Relaxed structures from a DFT study of interstitial H near the interface of amorphous Al2O3 on amorphous In3GaZn2O8

They can include metastable forms and reference structures, such as a clean host or a free molecule. Learned potentials proposed many of the starting structures, and made any amorphous part.

A periodic cell (Al52Ga10HIn30O158Zn20, charge -1), relaxed in HSE06:
271
Lattice="11 0 0 0 11 0 0 0 26.1985" pbc="T T T"
O 7.569 9.456 0.22
O 0.3 10.053 0.225
In 8.271 3.508 0.346
In 2.559 3.757 0.661
Zn 6.842 0.146 0.811
Zn 3.56 0.36 0.762
Ga 5.661 5.156 0.968
O 9.251 5.166 0.986
In 3.613 7.577 1.073
O 1.377 7.713 1.139
In 9.385 9.116 1.069
O 5.978 3.2 1.155
H 5.369 8.674 1.198
In 0.105 6.048 1.387
O 3.831 5.189 1.473
Zn 0.045 2.429 1.627
O 9.176 2.275 1.714
O 3.17 9.769 1.803
O 3.277 2.053 1.926
Zn 1.277 9.676 1.977
O 1.026 3.993 2.28
O 9.469 7.501 2.385
O 5.832 0.139 2.481
O 0.835 0.82 2.599
Zn 8.444 5.748 2.65
O 6.507 5.809 2.585
O 8.842 10.506 2.601
In 5.324 2.136 2.794
O 3.967 7.283 3.142
Zn 4.084 5.181 3.421
Ga 10.305 0.114 3.516
Ga 2.33 1.541 3.484
Zn 8.855 2.748 3.53
In 4.31 9.507 3.517
O 0.576 6.533 3.606
O 0.214 9.456 3.656
O 7.145 1.99 3.95
O 9.412 4.541 3.995
Ga 10.19 7.745 4.103
O 4.73 3.537 4.2
Zn 2.336 7.135 4.244
In 7.267 10.729 4.171
O 3.55 0.395 4.294
In 0.637 4.467 4.301
O 6.132 8.974 4.261
In 6.393 6.927 4.526
O 10.005 1.513 4.622
O 2.651 5.299 4.849
O 1.762 2.596 4.891
O 8.514 7.171 4.98
O 2.946 8.727 5.2
Zn 1.182 9.486 5.39
In 6.309 2.9 5.627
O 6.838 5.02 5.634
O 8.822 10.201 5.609
O 10.816 8.113 5.894
Zn 4.337 0.521 6.049
O 6.368 0.537 6.016
In 8.936 5.025 6.026
In 3.12 3.886 6.202
O 0.077 4.876 6.271
O 5.167 6.958 6.25
In 9.137 1.081 6.491
Zn 1.159 1.605 6.53
O 4.517 2.405 6.623
O 8.11 2.99 6.76
In 8.856 8.422 6.811
O 1.178 10.667 6.873
Zn 0.363 6.591 7.049
In 3.886 8.277 7.088
Zn 5.854 5.492 7.289
O 10.6 2.022 7.517
O 9.326 6.441 7.627
O 4.325 10.3 7.598
O 2.119 2.85 7.752
O 1.773 7.779 7.855
O 7.179 8.765 7.976
In 6.44 10.778 8.014
O 4.17 4.724 8.072
Ga 0.929 9.486 8.228
O 8.357 0.583 8.407
In 3.995 2.548 8.707
O 10.181 9.179 8.814
O 5.954 1.734 8.944
In 7.777 2.794 8.857
O 6.818 4.844 8.902
In 0.367 3.015 9.119
Zn 8.635 5.607 9.238
O 4.368 8.03 9.195
O 9.434 3.854 9.712
Zn 2.263 7.521 9.801
O 1.831 9.653 9.84
In 6.548 8.148 9.86
In 3.962 10.092 9.853
O 3.291 1.052 9.971
In 4.801 5.228 10.03
In 9.286 0.094 10.178
O 6.069 10.172 10.181
O 10.893 1.316 10.354
O 1.804 3.784 10.396
O 8.492 7.208 10.406
Ga 10.137 8.076 10.351
O 0.509 6.928 10.624
Zn 1.55 0.455 10.68
O 4.593 3.281 10.716
Zn 5.952 1.667 10.939
O 7.976 1.682 10.894
O 3.191 6.336 11.042
O 5.987 6.524 11.125
O 9.832 9.531 11.535
Ga 2.968 2.848 11.59
In 1.4 5.355 11.848
In 9.216 2.969 11.894
O 3.715 9.534 12.024
Zn 7.847 6.422 12.153
O 2.11 1.372 12.32
In 4.466 7.481 12.299
O 10.854 3.987 12.422
O 7.937 4.551 12.602
O 5.352 1.226 12.7
O 6.208 8.54 12.737
Zn 5.518 10.335 12.802
O 2.902 4.173 12.86
O 10.048 1.429 13.34
Ga 9.915 8.982 13.319
O 8.681 7.603 13.505
Ga 0.869 1.46 13.638
In 2.471 9.444 13.687
O 0.62 8.403 13.755
O 0.852 5.703 13.971
O 3.412 7.516 14.025
Al 10.965 4.226 14.147
Ga 5.903 2.041 14.226
O 5.675 3.883 14.252
Al 7.52 4.215 14.285
Zn 3.841 4.476 14.42
O 7.712 2.416 14.458
In 7.112 8.509 14.611
O 1.382 10.972 14.592
O 6.368 10.469 14.679
O 0.969 2.917 14.759
O 9.437 9.947 14.842
O 9.444 4.502 14.996
Al 0.743 7.093 14.954
In 9.15 1.095 15.234
O 7.277 5.688 15.364
O 3.062 9.365 15.743
O 5.254 1.571 15.948
Al 8.974 5.95 15.946
O 10.197 7.249 15.858
Al 3.637 7.618 15.885
O 4.055 5.763 15.953
O 5.624 7.66 15.961
O 1.918 6.861 16.21
Al 6.162 0.064 16.303
O 3.023 3.537 16.334
Al 9.768 8.957 16.315
Al 1.835 10.524 16.312
Al 5.778 5.838 16.423
Al 1.241 2.661 16.529
O 8.075 8.475 16.619
O 10.403 2.086 16.687
O 7.84 0.407 16.797
Al 2.39 5.209 16.771
O 2.049 1.153 16.909
Al 4.543 2.85 17.003
O 0.292 9.697 16.959
O 0.67 4.328 17.086
O 5.746 4.163 17.249
Al 9.785 3.574 17.436
O 5.503 9.836 17.366
O 8.898 5.146 17.515
Al 6.534 8.274 17.497
O 8.056 2.873 17.829
O 3.86 7.753 17.901
O 6.639 6.39 17.977
Al 7.285 4.444 18.129
O 2.572 10.252 18.198
Al 4.093 9.429 18.34
Al 7.9 1.225 18.365
O 4.189 2.008 18.489
O 2.556 5.341 18.523
Al 0.852 9.599 18.704
Al 2.521 1.128 18.761
O 1.423 2.587 18.842
Al 1.107 4.385 19.12
Al 2.797 6.983 19.087
O 6.456 0.623 19.172
O 10.188 3.492 19.215
O 1.366 7.989 19.236
O 6.824 8.548 19.236
O 10.17 9.08 19.299
O 9.322 0.869 19.364
Al 10.872 1.852 19.549
O 0.02 5.748 19.482
O 0.783 0.22 19.554
Al 7.206 6.838 19.694
O 7.54 4.693 19.88
Al 10.665 7.431 19.942
Al 5.046 1.512 20.007
Al 9.42 5.036 20.007
O 8.912 6.81 20.051
O 4.518 9.528 20.058
Al 6.311 9.962 20.31
Al 9.44 10.337 20.264
O 3.309 0.895 20.46
O 3.497 6.754 20.697
O 1.802 4.313 20.939
O 5.981 6.326 20.866
O 5.892 2.844 20.981
O 7.933 10.194 21.065
O 0.389 1.905 21.291
Al 6.191 4.609 21.341
O 5.574 0.381 21.418
Al 0.907 0.197 21.46
O 1.992 9.821 21.519
Al 3.743 10.394 21.483
O 9.81 4.645 21.686
Al 2.907 5.459 21.72
O 0.127 7.425 21.658
O 10.361 10.415 21.741
Al 4.933 7.479 21.755
O 6.147 8.79 21.946
Al 1.313 3.094 22.112
Al 6.489 1.69 22.291
O 4.309 4.52 22.283
Al 1.673 8.174 22.405
Al 0.076 5.776 22.574
O 3.56 8.433 22.6
O 8.121 2.312 22.729
Al 7.529 9.566 22.664
O 7.14 4.885 22.885
O 1.869 6.327 22.853
O 2.678 2.378 23.036
Al 8.774 4.146 23.047
O 3.946 10.921 23.293
O 0.95 0.393 23.431
O 0.625 4.07 23.36
Al 10.414 9.983 23.432
Al 4.09 3.304 23.522
O 5.097 6.708 23.464
O 8.945 8.88 23.479
O 7.045 0.081 23.586
O 5.521 2.278 23.694
O 9.761 5.902 23.798
Al 2.586 0.806 23.865
O 0.715 8.81 23.88
Al 8.448 1.414 24.247
Al 4.125 8.001 24.213
Al 6.411 5.849 24.295
Al 5.386 10.855 24.334
Al 9.162 7.379 24.474
O 9.787 0.298 24.574
O 9.334 3.372 24.624
O 5.375 9.142 24.797
O 7.484 7.138 24.937
Al 0.054 3.821 24.982
O 3.983 3.385 25.303
O 2.805 8.062 25.343
Al 0.477 0.583 25.363
O 2.293 0.571 25.541
O 6.519 4.472 25.456
Al 5.693 2.599 25.574
Al 0.997 8.398 25.633
O 7.43 1.766 25.663
O 10.245 7.752 25.818
O 5.159 0.765 25.856
O 0.429 2.301 25.869
O 1.005 4.92 25.979
Al 6.373 8.22 25.987
O 5.329 6.715 26.09

A periodic cell (Al52Ga10HIn30O158Zn20, net moment 1 μB), relaxed in HSE06:
271
Lattice="11 0 0 0 11 0 0 0 26.1985" pbc="T T T"
O 7.6 9.473 0.162
O 0.308 10.056 0.192
In 8.265 3.385 0.486
In 2.7 3.859 0.673
Zn 6.917 0.184 0.779
Zn 3.595 0.39 0.752
O 5.483 7.59 0.804
O 6.153 3.043 1.025
O 9.191 5.105 1.089
In 3.362 7.601 1.141
O 1.242 7.719 1.13
In 9.382 9.072 1.1
Ga 5.764 5.86 1.414
In 0.079 5.979 1.43
O 3.893 5.373 1.499
Zn 0.172 2.435 1.587
O 9.311 2.205 1.789
O 3.231 9.754 1.774
O 3.342 2.091 1.91
Zn 1.305 9.799 1.948
O 1.099 4.029 2.282
O 5.885 0.127 2.44
O 9.484 7.471 2.427
O 0.919 0.823 2.59
O 8.869 10.477 2.606
In 5.44 2.159 2.72
Zn 8.475 5.736 2.805
O 6.556 5.91 3.064
O 3.877 7.362 3.178
Ga 10.343 0.13 3.479
Ga 2.407 1.591 3.49
Zn 4.118 5.212 3.517
Zn 8.952 2.721 3.595
O 0.596 6.526 3.644
O 0.257 9.471 3.648
In 4.273 9.494 3.596
O 7.215 1.991 3.956
O 4.831 3.537 4.112
O 9.47 4.515 4.087
Ga 10.235 7.767 4.143
In 7.276 10.749 4.194
O 3.548 0.39 4.317
In 0.686 4.472 4.33
Zn 2.32 7.157 4.351
O 6.109 9.032 4.358
O 10.089 1.469 4.657
In 6.497 7.047 4.832
O 1.801 2.63 4.894
O 2.708 5.318 4.906
O 8.605 7.199 5.079
O 2.951 8.754 5.281
Zn 1.196 9.55 5.4
In 6.327 2.945 5.608
O 8.808 10.193 5.656
O 6.899 5.05 5.804
O 10.89 8.134 5.925
O 6.37 0.581 6.03
Zn 4.357 0.586 6.065
In 9.009 4.973 6.132
In 3.054 3.962 6.345
O 0.182 4.878 6.323
O 5.147 6.96 6.404
In 9.165 1.061 6.518
Zn 1.152 1.625 6.512
O 4.517 2.492 6.606
O 8.127 2.96 6.77
In 8.946 8.443 6.905
O 1.148 10.697 6.904
Zn 0.407 6.605 7.094
In 3.878 8.324 7.17
Zn 5.847 5.461 7.402
O 10.598 2.102 7.486
O 4.331 10.353 7.631
O 9.395 6.418 7.692
O 2.129 2.796 7.799
O 1.806 7.789 7.904
O 7.197 8.756 8
In 6.463 10.772 8.008
O 4.144 4.728 8.159
Ga 0.943 9.491 8.243
O 8.38 0.57 8.437
In 4.026 2.531 8.717
O 10.196 9.133 8.799
O 5.961 1.717 8.94
In 7.781 2.779 8.867
O 6.823 4.804 8.989
In 0.364 2.998 9.138
Zn 8.635 5.593 9.283
O 4.372 8.086 9.274
O 9.434 3.836 9.741
Zn 2.275 7.536 9.853
In 6.551 8.171 9.897
O 1.837 9.663 9.855
In 3.978 10.135 9.89
O 3.28 1.084 10.022
In 4.807 5.198 10.117
In 9.243 0.099 10.243
O 6.096 10.205 10.203
O 10.874 1.297 10.347
O 1.793 3.762 10.414
O 8.491 7.207 10.424
Ga 10.143 8.056 10.353
Zn 1.521 0.433 10.685
O 4.609 3.25 10.742
O 0.522 6.927 10.659
Zn 5.955 1.648 10.947
O 7.957 1.688 10.919
O 3.195 6.325 11.077
O 5.992 6.529 11.155
O 9.827 9.516 11.533
Ga 2.966 2.785 11.571
In 9.2 2.989 11.894
In 1.404 5.328 11.861
O 3.712 9.55 12.036
Zn 7.839 6.416 12.163
O 2.087 1.329 12.326
In 4.465 7.504 12.301
O 10.824 4.014 12.448
O 7.934 4.555 12.631
O 5.325 1.229 12.708
O 6.214 8.563 12.722
O 2.886 4.118 12.845
Zn 5.503 10.346 12.816
O 10.009 1.411 13.306
Ga 9.902 8.966 13.314
O 8.674 7.585 13.518
Ga 0.826 1.446 13.611
O 0.604 8.387 13.749
In 2.442 9.453 13.668
O 0.878 5.676 14.021
O 3.384 7.533 14.011
Ga 5.893 2.04 14.223
Al 10.948 4.225 14.173
O 5.667 3.883 14.264
Al 7.504 4.21 14.302
Zn 3.829 4.46 14.381
O 7.699 2.415 14.468
In 7.109 8.52 14.597
O 1.323 10.955 14.574
O 0.93 2.886 14.742
O 6.343 10.464 14.691
O 9.402 9.935 14.828
Al 0.728 7.094 14.959
O 9.441 4.486 15.064
In 9.135 1.081 15.211
O 7.269 5.688 15.372
O 3.039 9.376 15.736
O 5.243 1.57 15.942
O 4.027 5.763 15.903
O 10.186 7.259 15.867
Al 3.614 7.624 15.853
O 5.599 7.671 15.936
Al 8.956 5.971 15.963
O 1.899 6.876 16.224
Al 6.141 0.065 16.309
O 2.998 3.523 16.279
Al 9.742 8.966 16.31
Al 1.799 10.525 16.273
Al 5.744 5.847 16.388
Al 1.212 2.64 16.501
O 8.054 8.469 16.615
O 10.378 2.062 16.677
Al 2.358 5.186 16.692
O 7.827 0.399 16.787
O 2.043 1.144 16.879
O 0.263 9.726 16.936
Al 4.526 2.869 16.955
O 0.635 4.313 17.031
O 5.717 4.181 17.222
Al 9.772 3.589 17.371
O 5.471 9.84 17.387
O 8.887 5.174 17.545
Al 6.508 8.267 17.474
O 8.033 2.897 17.798
O 6.604 6.405 17.948
O 3.823 7.743 17.855
Al 7.256 4.466 18.089
O 2.556 10.266 18.215
Al 7.904 1.247 18.33
Al 4.046 9.4 18.313
O 4.181 2.042 18.449
O 2.524 5.298 18.443
Al 2.523 1.144 18.703
Al 0.805 9.628 18.673
O 1.406 2.575 18.803
Al 2.664 6.96 18.934
O 6.447 0.63 19.128
Al 1.083 4.374 19.08
O 10.185 3.502 19.169
O 1.293 8.008 19.151
O 6.782 8.546 19.221
O 10.12 9.098 19.259
O 9.304 0.907 19.359
O 0.023 5.765 19.443
Al 10.866 1.861 19.539
O 0.743 0.205 19.572
Al 7.18 6.823 19.672
O 7.471 4.751 19.843
Al 5.051 1.563 19.949
Al 9.412 5.051 19.929
Al 10.631 7.448 19.899
O 8.891 6.816 20.015
O 4.479 9.373 20.106
Al 6.339 10.008 20.242
Al 9.459 10.372 20.241
O 3.313 0.908 20.384
O 3.376 6.785 20.534
O 5.873 6.4 20.822
O 1.827 4.316 20.899
O 5.883 2.846 20.954
O 7.937 10.213 21.018
Al 4.77 7.786 21.239
O 5.532 0.371 21.331
O 0.412 1.911 21.274
Al 6.125 4.645 21.257
Al 3.751 10.509 21.437
Al 0.916 0.19 21.484
O 2.049 9.814 21.534
O 9.824 4.644 21.607
O 0.109 7.44 21.615
Al 2.914 5.508 21.652
O 10.367 10.399 21.733
O 6.122 8.783 21.902
Al 1.344 3.106 22.085
Al 6.502 1.655 22.275
O 4.354 4.619 22.253
Al 1.661 8.153 22.377
Al 0.066 5.763 22.506
O 3.591 8.208 22.579
Al 7.495 9.571 22.596
O 8.137 2.328 22.68
O 7.178 4.923 22.722
O 1.833 6.305 22.798
O 2.737 2.439 23.007
Al 8.807 4.144 22.974
O 3.933 10.9 23.24
O 0.603 4.056 23.327
O 1.017 0.436 23.394
O 8.879 8.848 23.442
Al 10.35 9.931 23.405
O 6.979 0.072 23.465
Al 4.135 3.388 23.518
O 5.514 2.275 23.64
O 9.732 5.876 23.73
O 0.677 8.801 23.845
Al 2.638 0.87 23.856
Al 6.482 5.755 24.121
Al 8.61 1.555 24.226
Al 4.077 7.91 24.225
O 4.941 6.43 24.294
Al 5.382 10.808 24.26
Al 9.155 7.348 24.42
O 9.821 0.287 24.496
O 9.34 3.349 24.59
O 5.368 9.098 24.707
O 7.468 7.039 24.887
Al 0.08 3.784 24.963
O 6.609 4.296 25.17
Al 0.512 0.559 25.299
O 4.03 3.349 25.304
O 2.748 8.098 25.35
O 2.329 0.583 25.523
Al 5.728 2.474 25.516
O 7.519 1.679 25.604
Al 0.935 8.41 25.614
O 5.182 0.697 25.787
O 0.398 2.258 25.826
O 10.182 7.76 25.776
Al 6.5 8.267 25.771
H 6.215 4.634 26.007
O 1.014 4.884 25.987

A periodic cell (Al52Ga10In30O158Zn20), relaxed in r2SCAN:
270
Lattice="11 0 0 0 11 0 0 0 26.1985" pbc="T T T"
Ga 5.037 5.225 0.027
O 0.336 10.084 0.178
O 7.474 9.412 0.301
In 8.056 3.585 0.482
O 5.417 7.069 0.557
In 2.371 3.678 0.726
Zn 6.977 0.243 0.825
Zn 3.598 0.336 0.788
O 5.912 3.15 1.026
O 9.091 5.238 1.047
In 9.353 9.086 1.137
In 3.35 7.504 1.151
O 1.207 7.75 1.168
O 3.676 5.237 1.298
In 10.996 6.011 1.503
O 9.05 2.265 1.699
Zn 10.921 2.308 1.687
O 3.22 9.698 1.754
O 3.242 2.031 1.913
Zn 1.27 9.768 1.972
O 0.885 3.915 2.301
O 5.833 0.16 2.396
O 9.427 7.491 2.475
O 0.808 0.747 2.624
O 8.843 10.544 2.577
Zn 8.29 5.788 2.734
In 5.322 2.182 2.753
O 6.464 5.923 3.097
O 3.902 7.303 3.134
Zn 4.588 5.332 3.206
Ga 2.307 1.506 3.485
Zn 8.872 2.81 3.538
O 0.577 6.501 3.638
In 4.266 9.454 3.585
Ga 10.246 0.016 3.697
O 0.242 9.412 3.673
O 7.151 2.025 3.913
O 9.418 4.58 4.05
In 7.248 10.784 4.144
O 4.765 3.613 4.15
Ga 10.228 7.723 4.178
O 3.56 0.377 4.287
Zn 2.365 7.065 4.323
O 6.117 9.053 4.346
In 0.655 4.428 4.364
O 10.043 1.589 4.591
O 2.637 5.271 4.827
In 6.502 7.047 4.818
O 1.795 2.562 4.893
O 8.61 7.227 5.149
O 2.995 8.685 5.246
Zn 1.248 9.471 5.381
O 8.986 10.241 5.472
In 6.371 2.974 5.609
O 6.896 5.051 5.843
Zn 4.394 0.543 6.032
O 6.438 0.554 6.013
O 10.93 8.105 5.958
In 3.215 3.897 6.127
In 8.996 5.048 6.12
O 0.117 4.83 6.368
O 5.211 6.999 6.447
In 9.181 1.113 6.472
Zn 1.261 1.569 6.536
O 4.589 2.422 6.593
O 8.188 2.988 6.77
In 8.989 8.484 6.919
O 1.312 10.642 6.864
Zn 0.45 6.559 7.114
In 3.891 8.322 7.184
Zn 5.88 5.493 7.437
O 10.703 1.87 7.569
O 4.341 10.364 7.622
O 2.175 2.875 7.701
O 9.445 6.477 7.731
O 1.835 7.773 7.921
O 7.251 8.798 8.034
In 6.461 10.795 8.022
O 4.204 4.731 8.149
Ga 0.99 9.491 8.229
O 8.394 0.571 8.373
In 4.027 2.587 8.695
O 10.227 9.2 8.805
O 5.966 1.739 8.916
In 7.803 2.795 8.865
O 6.882 4.817 9.011
In 0.429 3.049 9.065
Zn 8.687 5.615 9.285
O 4.396 8.114 9.314
O 9.502 3.86 9.691
Zn 2.336 7.528 9.858
O 1.838 9.693 9.865
In 3.974 10.178 9.899
O 3.241 1.136 10.004
In 6.597 8.217 9.963
In 4.872 5.188 10.123
In 9.311 0.09 10.154
O 6.099 10.27 10.221
Ga 10.197 8.065 10.345
O 10.853 1.41 10.432
O 1.865 3.745 10.388
O 8.538 7.228 10.434
O 0.575 6.931 10.644
Zn 1.479 0.463 10.67
O 4.67 3.237 10.753
Zn 5.998 1.642 10.927
O 7.984 1.678 10.866
O 3.243 6.312 11.087
O 6.053 6.516 11.184
O 9.89 9.534 11.518
Ga 3.022 2.726 11.552
In 9.306 2.94 11.814
In 1.464 5.308 11.848
O 3.748 9.563 12.024
Zn 7.911 6.36 12.139
O 2.118 1.276 12.334
In 4.514 7.513 12.297
O 10.864 4.041 12.434
O 7.996 4.507 12.594
O 6.283 8.612 12.643
O 5.315 1.25 12.688
O 2.906 4.054 12.844
Zn 5.539 10.374 12.78
O 10.022 1.405 13.297
Ga 9.933 8.958 13.288
O 8.718 7.553 13.495
Ga 0.84 1.435 13.6
In 2.459 9.481 13.642
O 0.632 8.376 13.735
O 3.41 7.545 13.999
O 0.952 5.653 14.056
Ga 5.891 2.062 14.203
O 5.692 3.909 14.234
Al 10.975 4.226 14.161
Al 7.546 4.202 14.271
Zn 3.854 4.492 14.343
O 7.699 2.408 14.489
In 7.146 8.518 14.556
O 1.299 10.945 14.581
O 0.937 2.873 14.735
O 6.348 10.455 14.667
O 9.398 9.913 14.806
Al 0.758 7.093 14.955
O 9.464 4.482 15.057
In 9.146 1.067 15.2
O 7.291 5.69 15.346
O 3.059 9.39 15.727
Al 3.639 7.638 15.838
O 5.24 1.571 15.924
O 4.039 5.764 15.88
O 10.213 7.253 15.863
O 5.616 7.678 15.911
Al 8.974 5.972 15.953
O 1.923 6.898 16.238
Al 6.143 0.064 16.282
O 2.998 3.52 16.283
Al 9.755 8.958 16.298
Al 1.807 10.524 16.266
Al 5.763 5.847 16.357
Al 1.225 2.635 16.49
O 8.072 8.453 16.609
O 10.391 2.045 16.685
Al 2.369 5.189 16.672
O 7.831 0.378 16.785
O 2.057 1.14 16.879
Al 4.527 2.865 16.945
O 0.265 9.732 16.935
O 0.636 4.309 17.032
O 5.72 4.179 17.203
Al 9.776 3.58 17.357
O 5.482 9.848 17.381
O 8.887 5.168 17.538
Al 6.52 8.274 17.459
O 8.034 2.884 17.79
O 3.849 7.748 17.85
O 6.605 6.411 17.937
Al 7.256 4.454 18.075
O 2.568 10.261 18.225
Al 7.912 1.232 18.326
Al 4.063 9.405 18.316
O 4.192 2.035 18.449
O 2.532 5.296 18.433
Al 2.527 1.142 18.704
Al 0.802 9.63 18.669
O 1.413 2.574 18.812
Al 2.666 6.968 18.903
O 6.456 0.623 19.146
Al 1.083 4.373 19.062
O 1.288 8.007 19.134
O 10.18 3.496 19.166
O 6.798 8.56 19.22
O 10.117 9.105 19.276
O 9.306 0.9 19.372
O 0.02 5.763 19.434
Al 10.869 1.861 19.544
O 0.76 0.206 19.573
Al 7.18 6.83 19.658
O 7.462 4.739 19.833
Al 9.41 5.043 19.919
Al 10.632 7.447 19.896
Al 5.058 1.566 19.954
O 8.888 6.811 20.021
O 4.494 9.375 20.121
Al 6.352 10.017 20.246
Al 9.451 10.369 20.268
O 3.305 0.919 20.403
O 3.36 6.811 20.517
O 5.872 6.405 20.813
O 1.797 4.313 20.904
O 5.877 2.835 20.972
O 7.93 10.225 21.057
Al 6.11 4.639 21.224
Al 4.769 7.786 21.24
O 0.418 1.904 21.289
O 5.521 0.369 21.35
Al 3.767 10.523 21.447
Al 0.939 0.181 21.466
O 9.813 4.634 21.606
Al 2.888 5.522 21.612
O 0.115 7.434 21.613
O 2.075 9.8 21.559
O 10.386 10.409 21.743
O 6.123 8.761 21.951
Al 1.323 3.114 22.111
O 4.337 4.639 22.185
Al 6.461 1.644 22.326
Al 1.659 8.14 22.402
Al 0.05 5.764 22.518
O 3.612 8.131 22.622
Al 7.491 9.577 22.637
O 8.116 2.291 22.708
O 7.171 4.888 22.698
O 1.827 6.281 22.809
Al 8.786 4.09 22.941
O 2.731 2.46 23.048
O 3.927 10.877 23.267
O 1.009 0.416 23.431
O 0.56 4.044 23.359
Al 10.396 10.008 23.44
O 6.905 0.045 23.525
Al 4.116 3.467 23.495
O 8.914 8.924 23.467
O 5.494 2.374 23.667
O 9.728 5.91 23.74
Al 2.638 0.871 23.869
O 0.677 8.794 23.86
Al 6.56 5.754 24.093
Al 8.588 1.607 24.303
O 4.879 6.22 24.348
Al 4.052 7.793 24.269
Al 5.338 10.697 24.332
Al 9.163 7.403 24.407
O 9.816 0.357 24.557
O 9.276 3.378 24.605
O 7.444 7.122 24.776
O 5.299 8.997 24.809
Al 10.986 3.856 24.998
O 4.033 3.605 25.311
O 6.57 4.506 25.34
Al 0.521 0.618 25.36
O 2.708 7.992 25.358
Al 5.676 2.47 25.529
O 2.342 0.696 25.556
O 7.431 1.743 25.636
Al 0.913 8.402 25.639
O 5.118 0.71 25.773
O 10.142 7.804 25.801
O 0.411 2.338 25.902
Al 6.458 8.152 25.872
O 0.89 4.97 26.012
